Relaxed structures: Fd-3m Ge(110) on Ia-3 La2O3(110)

4 cells of Ge(110) on 1 of La2O3(110), with [1-11] along [1-1-1]; the film is strained by +0.2% and +0.2% in the plane and +0.1% along its normal. The learned potential PET-MAD placed the film on the substrate, for up to three pairs of terminations. DFT then relaxed up to 6 Å on each side of the interface, with the rest of the substrate held and the rest of the film rigid, and the same atoms of each slab alone.

The interface (Ge88H8La40O60), relaxed in r2SCAN+rVV10:
196
Lattice="9.8162 0 0 -3.2721 9.2548 0 0 0 56" pbc="T T F"
La 1.867 5.608 7.313
O 5.573 0.933 7.363
O 5.866 8.563 7.409
O 4.21 5.542 7.495
La -1.835 7.83 7.52
La 4.71 3.201 7.553
O -0.43 5.976 7.604
La 7.859 1.274 7.715
O 2.182 3.456 7.716
O 6.941 3.511 7.81
O -0.828 9.176 9.028
La 4.751 7.072 9.111
O 2.235 6.875 9.193
O -0.577 2.401 9.338
La -1.573 4.601 9.333
O 7.155 6.83 9.434
La 1.604 9.248 9.384
La 1.767 2.192 9.646
O 7.274 0.117 9.681
O 4.268 2.349 9.665
O 4.337 5.976 11.246
La -1.453 7.955 11.224
O 7.106 3.474 11.257
La 8.341 1.429 11.422
O -0.543 5.659 11.367
La 1.822 6.041 11.423
O 2.224 3.686 11.495
O 0.886 0.883 11.574
La 4.739 3.617 11.631
O 0.866 8.359 11.559
O 4.167 9.246 13.103
La 7.994 4.759 13.175
O -2.488 7.166 13.193
O 4.056 2.019 13.314
La 1.636 2.314 13.404
La 4.908 6.941 13.404
O -0.784 2.609 13.493
O 2.488 6.716 13.614
La 1.822 9.123 13.632
O 5.649 4.636 13.704
La 8.367 1.025 15.179
O 2.377 3.726 15.25
O 1.041 0.953 15.339
O -0.895 5.52 15.264
La 4.722 3.207 15.407
La -1.823 7.834 15.407
O 0.551 8.241 15.475
O 5.993 1.169 15.565
La 1.45 5.916 15.636
O 5.503 7.937 15.55
O 5.76 4.558 17.111
O 8.775 2.271 17.2
La 1.45 2.446 17.183
O 2.721 7.071 17.322
La 4.908 0 17.411
La -1.636 4.627 17.411
O 3.823 2.184 17.501
La 5.095 6.809 17.639
O -2.231 6.984 17.622
O 0.784 4.697 17.711
La 5.095 3.339 19.186
O 5.993 1.014 19.347
O 1.041 1.318 19.272
O 0.551 8.085 19.257
La 8.367 1.421 19.415
La 1.822 6.048 19.415
O 5.503 8.302 19.483
O 7.439 3.735 19.557
O 4.167 5.529 19.572
La -1.823 8.23 19.643
O 0.884 4.582 21.109
La 4.721 0.134 21.217
O 4.084 2.531 21.247
O 7.322 6.655 21.346
La 4.913 6.949 21.407
La 1.63 2.289 21.459
O 2.503 7.242 21.462
O 8.983 2.043 21.633
La -1.451 4.496 21.627
O -0.914 9.233 21.684
La 1.852 5.653 23.171
O 4.364 5.58 23.323
O 5.611 0.921 23.387
La -1.818 7.893 23.44
O 5.635 8.331 23.363
La 4.754 3.219 23.484
O 2.362 3.318 23.54
O 7.123 3.677 23.525
O -0.553 5.875 23.547
La 8 1.301 23.699
O 2.555 0.189 24.737
O -0.308 2.651 24.75
O 2.356 7.18 24.782
La 4.652 7.055 25.159
La -1.416 4.6 25.293
La 1.514 9.166 25.408
La 1.794 2.226 25.528
O 4.229 2.275 25.808
O 7.055 6.627 25.819
O 3.938 9.243 25.872
Ge 0.252 0.364 27.415
Ge 6.946 2.844 27.432
Ge 1.109 4.818 27.374
Ge 3.551 5.083 27.38
Ge 4.538 2.873 27.546
Ge -2.256 7.317 27.452
Ge 7.671 0.533 27.579
Ge 0.14 6.961 27.753
Ge 3.498 1.49 29.366
Ge 3.507 8.401 29.426
Ge 1.044 1.443 29.456
Ge 0.249 3.788 29.507
Ge 7.629 3.793 29.543
Ge 4.308 6.09 29.46
Ge 6.764 6.069 29.495
Ge 1.051 8.432 29.456
Ge 7.592 0.319 31.439
Ge 4.327 2.619 31.421
Ge -2.218 7.285 31.445
Ge 0.232 0.337 31.484
Ge 6.778 2.625 31.498
Ge 3.537 4.944 31.477
Ge 1.095 4.953 31.466
Ge 0.23 7.242 31.479
Ge 1.069 1.486 33.462
Ge 3.523 1.486 33.462
Ge 0.251 3.799 33.462
Ge 7.613 3.799 33.462
Ge 4.341 6.113 33.462
Ge 6.795 6.113 33.462
Ge 1.069 8.427 33.462
Ge 3.523 8.427 33.462
Ge 0.251 0.329 35.464
Ge 7.613 0.329 35.464
Ge 4.341 2.643 35.464
Ge 6.795 2.643 35.464
Ge 1.069 4.956 35.464
Ge 3.523 4.956 35.464
Ge -2.203 7.27 35.464
Ge 0.251 7.27 35.464
Ge 1.069 1.486 37.467
Ge 3.523 1.486 37.467
Ge 0.251 3.799 37.467
Ge 7.613 3.799 37.467
Ge 4.341 6.113 37.467
Ge 6.795 6.113 37.467
Ge 1.069 8.427 37.467
Ge 3.523 8.427 37.467
Ge 0.251 0.329 39.469
Ge 7.613 0.329 39.469
Ge 4.341 2.643 39.469
Ge 6.795 2.643 39.469
Ge 1.069 4.956 39.469
Ge 3.523 4.956 39.469
Ge -2.203 7.27 39.469
Ge 0.251 7.27 39.469
Ge 1.069 1.486 41.471
Ge 3.523 1.486 41.471
Ge 0.251 3.799 41.471
Ge 7.613 3.799 41.471
Ge 4.341 6.113 41.471
Ge 6.795 6.113 41.471
Ge 1.069 8.427 41.471
Ge 3.523 8.427 41.471
Ge 0.254 0.329 43.472
Ge 7.615 0.328 43.471
Ge 4.343 2.641 43.471
Ge 6.798 2.643 43.472
Ge 1.071 4.955 43.471
Ge 3.526 4.957 43.472
Ge -2.201 7.269 43.471
Ge 0.254 7.27 43.472
Ge 1.072 1.485 45.474
Ge 3.525 1.485 45.473
Ge 0.253 3.799 45.473
Ge 7.616 3.799 45.474
Ge 4.344 6.112 45.474
Ge 6.797 6.113 45.473
Ge 1.072 8.426 45.474
Ge 3.525 8.426 45.473
Ge 0.241 0.314 47.443
Ge 7.626 0.346 47.441
Ge 6.785 2.628 47.443
Ge 4.354 2.66 47.441
Ge 3.513 4.942 47.443
Ge 1.082 4.974 47.441
Ge -2.19 7.287 47.441
Ge 0.241 7.255 47.443
H 0.76 1.049 48.694
H 3.832 1.923 48.688
H 7.304 3.363 48.694
H 0.56 4.237 48.688
H 4.032 5.677 48.694
H 7.104 6.55 48.688
H 0.76 7.99 48.694
H 3.832 8.864 48.688

The strained slab of Fd-3m Ge(110) alone (Ge88H8), relaxed in r2SCAN+rVV10:
96
Lattice="9.8162 0 0 -3.2721 9.2548 0 0 0 35.84" pbc="T T F"
Ge 6.95 2.88 7.074
Ge 0.825 4.66 7.106
Ge -2.417 6.953 7.106
Ge 7.66 0.649 7.905
Ge 4.611 2.804 7.904
Ge 3.163 4.701 7.936
Ge -0.091 6.804 7.911
Ge -3.158 9.171 7.937
Ge 7.524 3.688 9.437
Ge 0.223 3.803 9.436
Ge 6.794 6.098 9.436
Ge 3.504 1.381 9.534
Ge 1.059 1.483 9.537
Ge 4.328 6.112 9.537
Ge 0.974 8.307 9.511
Ge 3.417 8.383 9.534
Ge 0.206 0.276 11.527
Ge 7.559 0.29 11.534
Ge 4.311 2.587 11.534
Ge 6.757 2.602 11.511
Ge 1.016 4.884 11.508
Ge 3.476 4.905 11.527
Ge -2.266 7.205 11.508
Ge 0.184 7.188 11.55
Ge 1.022 1.431 13.531
Ge 3.476 1.431 13.531
Ge 0.204 3.744 13.531
Ge 7.566 3.744 13.531
Ge 4.294 6.058 13.531
Ge 6.749 6.058 13.531
Ge 1.022 8.372 13.531
Ge 3.476 8.372 13.531
Ge 0.204 0.274 15.533
Ge 7.566 0.274 15.533
Ge 4.294 2.588 15.533
Ge 6.749 2.588 15.533
Ge 1.022 4.901 15.533
Ge 3.476 4.901 15.533
Ge -2.25 7.215 15.533
Ge 0.204 7.215 15.533
Ge 1.022 1.431 17.536
Ge 3.476 1.431 17.536
Ge 0.204 3.744 17.536
Ge 7.566 3.744 17.536
Ge 4.294 6.058 17.536
Ge 6.749 6.058 17.536
Ge 1.022 8.372 17.536
Ge 3.476 8.372 17.536
Ge 0.204 0.274 19.538
Ge 7.566 0.274 19.538
Ge 4.294 2.588 19.538
Ge 6.749 2.588 19.538
Ge 1.022 4.901 19.538
Ge 3.476 4.901 19.538
Ge -2.25 7.215 19.538
Ge 0.204 7.215 19.538
Ge 1.022 1.431 21.541
Ge 3.476 1.431 21.541
Ge 0.204 3.744 21.541
Ge 7.566 3.744 21.541
Ge 4.294 6.058 21.541
Ge 6.749 6.058 21.541
Ge 1.022 8.372 21.541
Ge 3.476 8.372 21.541
Ge 0.207 0.274 23.541
Ge 7.568 0.273 23.541
Ge 4.296 2.586 23.541
Ge 6.751 2.588 23.541
Ge 1.024 4.9 23.541
Ge 3.479 4.902 23.541
Ge -2.248 7.214 23.541
Ge 0.207 7.215 23.541
Ge 1.025 1.43 25.543
Ge 3.479 1.43 25.542
Ge 0.207 3.744 25.542
Ge 7.569 3.744 25.543
Ge 4.297 6.058 25.543
Ge 6.751 6.058 25.542
Ge 1.025 8.371 25.543
Ge 3.479 8.371 25.542
Ge 0.194 0.259 27.512
Ge 7.58 0.291 27.51
Ge 4.308 2.605 27.51
Ge 6.739 2.573 27.512
Ge 1.036 4.919 27.51
Ge 3.466 4.887 27.512
Ge -2.237 7.232 27.51
Ge 0.194 7.2 27.512
H 0.713 0.994 28.763
H 3.786 1.868 28.758
H 7.257 3.308 28.763
H 0.514 4.182 28.758
H 3.985 5.622 28.763
H 7.058 6.496 28.758
H 0.713 7.936 28.763
H 3.786 8.809 28.758

The interface (Ge88H8La40O60), relaxed in r2SCAN+rVV10:
196
Lattice="9.8162 0 0 -3.2721 9.2548 0 0 0 56" pbc="T T F"
La 4.711 0.272 7.332
O 4.1 2.507 7.344
O 0.89 4.561 7.275
O 7.115 6.402 7.476
La 4.948 6.988 7.536
La 1.665 2.4 7.563
O 2.652 7.501 7.555
La -1.365 4.477 7.722
O -0.659 2.122 7.813
O 2.568 0.045 7.887
La 1.816 5.771 9.052
O 5.628 8.332 9.219
O 5.627 0.937 9.305
O 4.325 5.663 9.259
La -1.796 7.83 9.342
La 4.753 3.272 9.439
O 7.13 3.611 9.534
O -0.551 5.779 9.536
La 8.031 1.32 9.65
O 2.262 3.368 9.583
O -0.788 9.168 11.134
O 2.236 6.903 11.199
La 4.723 7.082 11.231
La 4.898 0.006 11.436
O -0.532 2.456 11.357
La -1.616 4.638 11.436
O 7.094 6.813 11.487
La 1.826 2.185 11.647
O 4.312 2.358 11.646
O 7.343 0.053 11.729
La -1.45 7.966 13.188
O 7.095 3.458 13.259
O -0.551 5.642 13.348
O 4.314 5.945 13.273
La 8.367 1.421 13.416
La 1.822 6.048 13.416
O 2.231 3.675 13.484
O 0.895 0.901 13.574
La 4.722 3.602 13.645
O 0.895 8.362 13.559
O 4.167 9.246 15.12
La 7.994 4.759 15.191
O -2.488 7.166 15.209
O 4.056 2.019 15.33
La 1.636 2.314 15.42
La 4.908 6.941 15.42
O -0.784 2.609 15.509
O 2.488 6.716 15.63
La 1.822 9.123 15.648
O 5.649 4.636 15.72
La 8.367 1.025 17.195
O 2.377 3.726 17.266
O -0.895 5.52 17.281
O 1.041 0.953 17.356
La 4.722 3.207 17.424
La -1.823 7.834 17.424
O 0.551 8.241 17.491
O 5.993 1.169 17.581
O 5.503 7.937 17.566
La 1.45 5.916 17.652
O 5.76 4.558 19.127
O 8.775 2.271 19.217
La 1.45 2.446 19.199
O 2.721 7.071 19.338
La 4.908 0 19.427
La -1.636 4.627 19.427
O 3.823 2.184 19.517
O -2.231 6.984 19.638
O 0.784 4.697 19.727
La 5.095 6.809 19.656
O 1.052 1.348 21.327
La 5.079 3.344 21.262
O 0.542 8.123 21.298
O 5.97 1.022 21.42
La 8.353 1.415 21.404
La 1.814 6.051 21.418
O 4.131 5.535 21.523
O 5.509 8.317 21.456
O 7.462 3.756 21.553
La -1.844 8.241 21.637
La 4.654 0.14 23.242
O 3.958 2.451 23.247
O 0.886 4.625 23.195
O 7.341 6.664 23.369
La 4.857 6.941 23.429
La 1.594 2.285 23.501
O 2.438 7.314 23.489
O 9.056 2.027 23.614
La -1.519 4.468 23.651
O -0.961 9.204 23.75
O 6.804 3.206 24.715
O 4.025 5.276 24.69
La 1.82 5.698 25.131
O 5.669 8.459 25.152
La 7.862 1.232 25.431
La -1.961 7.866 25.361
La 4.68 3.285 25.469
O 5.511 0.909 25.66
O 2.219 3.418 25.762
O -0.606 5.925 25.816
Ge 6.198 5.397 27.299
Ge 2.73 0.602 27.367
Ge -0.47 2.99 27.431
Ge 2.873 7.537 27.422
Ge 5.167 0.501 27.467
Ge 1.93 2.899 27.532
Ge -1.155 5.325 27.519
Ge 5.232 7.535 27.883
Ge 6.159 1.957 29.314
Ge 2.938 4.267 29.376
Ge 5.399 4.313 29.402
Ge -0.313 6.603 29.445
Ge 8.601 2.01 29.508
Ge 2.127 6.564 29.53
Ge -1.131 8.909 29.512
Ge 6.248 9.003 29.513
Ge 5.382 0.837 31.399
Ge 2.123 3.123 31.415
Ge -1.158 5.442 31.437
Ge 6.204 5.42 31.436
Ge 2.941 0.819 31.479
Ge -0.34 3.141 31.473
Ge 5.369 7.726 31.453
Ge 2.929 7.771 31.471
Ge 6.201 1.968 33.442
Ge 8.655 1.968 33.442
Ge 2.929 4.282 33.442
Ge 5.383 4.282 33.442
Ge -0.344 6.596 33.442
Ge 2.111 6.596 33.442
Ge -1.162 8.909 33.442
Ge 6.201 8.909 33.442
Ge 2.929 0.812 35.445
Ge 5.383 0.812 35.445
Ge -0.344 3.125 35.445
Ge 2.111 3.125 35.445
Ge -1.162 5.439 35.445
Ge 6.201 5.439 35.445
Ge 2.929 7.753 35.445
Ge 5.383 7.753 35.445
Ge 6.201 1.968 37.447
Ge 8.655 1.968 37.447
Ge 2.929 4.282 37.447
Ge 5.383 4.282 37.447
Ge -0.344 6.596 37.447
Ge 2.111 6.596 37.447
Ge -1.162 8.909 37.447
Ge 6.201 8.909 37.447
Ge 2.929 0.812 39.45
Ge 5.383 0.812 39.45
Ge -0.344 3.125 39.45
Ge 2.111 3.125 39.45
Ge -1.162 5.439 39.45
Ge 6.201 5.439 39.45
Ge 2.929 7.753 39.45
Ge 5.383 7.753 39.45
Ge 6.201 1.968 41.452
Ge 8.655 1.968 41.452
Ge 2.929 4.282 41.452
Ge 5.383 4.282 41.452
Ge -0.344 6.596 41.452
Ge 2.111 6.596 41.452
Ge -1.162 8.909 41.452
Ge 6.201 8.909 41.452
Ge 2.931 0.81 43.452
Ge 5.385 0.812 43.453
Ge -0.342 3.124 43.452
Ge 2.113 3.126 43.453
Ge -1.159 5.439 43.453
Ge 6.203 5.438 43.452
Ge 2.931 7.751 43.452
Ge 5.385 7.753 43.453
Ge 6.203 1.968 45.455
Ge 8.657 1.968 45.453
Ge 2.931 4.282 45.455
Ge 5.385 4.282 45.453
Ge -0.341 6.595 45.455
Ge 2.113 6.595 45.453
Ge -1.159 8.909 45.453
Ge 6.203 8.909 45.455
Ge 2.942 0.829 47.422
Ge 5.373 0.797 47.424
Ge -0.33 3.143 47.422
Ge 2.101 3.111 47.424
Ge -1.171 5.424 47.424
Ge 6.214 5.456 47.422
Ge 5.373 7.738 47.424
Ge 2.942 7.77 47.422
H 2.42 0.092 48.669
H 5.891 1.532 48.674
H 8.964 2.406 48.669
H 2.619 3.846 48.674
H 5.692 4.719 48.669
H -0.653 6.159 48.674
H 2.42 7.033 48.669
H 5.891 8.473 48.674
